Relaxed structures from a DFT study of one Kr atom on free-standing graphene with a six-atom hole (one ring) whose 6 rim atoms each carry one H

They can include metastable forms, forms that only their symmetry keeps from distorting, and reference structures, such as a clean host or a free molecule. Many lattices were held, and may come from another functional. Learned potentials proposed many of the starting structures, and made any amorphous part.

A sheet (66 C, 6 H and 1 Kr atoms), relaxed in r2SCAN+rVV10:
73
Lattice="14.7365 0 0 -7.3683 12.7622 0 0 0 14" pbc="T T F"
C 3.711 0.736 5.691
C 6.168 0.722 5.714
C 8.614 0.722 5.72
C 11.072 0.736 5.71
H 1.594 0.921 5.666
H 13.187 0.92 5.692
C 4.94 1.436 5.706
C 7.391 1.43 5.719
C 9.842 1.436 5.718
C 2.528 1.46 5.68
C 12.255 1.46 5.701
H 0.023 1.829 5.671
C 2.492 2.846 5.691
C 12.29 2.846 5.704
C 0.023 2.906 5.686
C 4.937 2.851 5.71
C 7.391 2.853 5.72
C 9.846 2.851 5.719
C -1.195 3.569 5.7
C 1.241 3.569 5.693
C 3.713 3.562 5.705
C 6.168 3.562 5.718
C 8.614 3.562 5.721
C 11.069 3.561 5.715
C -1.204 4.984 5.711
C 1.25 4.984 5.708
C 3.709 4.982 5.714
C 6.166 4.975 5.72
C 8.616 4.975 5.722
C 11.073 4.982 5.718
C -2.437 5.69 5.717
C 0.023 5.688 5.713
C 2.482 5.69 5.714
C 4.933 5.687 5.719
C 7.391 5.68 5.721
C 9.849 5.687 5.72
C -2.435 7.103 5.72
C 0.023 7.109 5.719
C 2.481 7.103 5.72
C 4.932 7.099 5.72
C 7.391 7.102 5.718
C 9.851 7.1 5.718
C -3.659 7.808 5.718
C -1.202 7.815 5.72
C 1.247 7.815 5.721
C 3.705 7.808 5.72
C 6.164 7.806 5.717
C 8.618 7.806 5.715
C -3.655 9.228 5.712
C -1.2 9.228 5.72
C 1.246 9.228 5.723
C 3.7 9.228 5.719
C 6.173 9.221 5.709
C 8.609 9.221 5.704
C -4.876 9.944 5.7
C -2.432 9.939 5.714
C 0.023 9.936 5.721
C 2.477 9.939 5.721
C 4.921 9.944 5.712
C 7.39 9.884 5.7
H 7.39 10.961 5.691
C -4.841 11.33 5.687
C 4.886 11.33 5.707
C -2.428 11.354 5.709
C 0.023 11.36 5.72
C 2.473 11.354 5.719
H -5.774 11.869 5.672
H 5.819 11.868 5.701
C -3.658 12.054 5.694
C -1.2 12.068 5.715
C 1.245 12.068 5.721
C 3.703 12.053 5.712
Kr 0.055 0.017 8.334
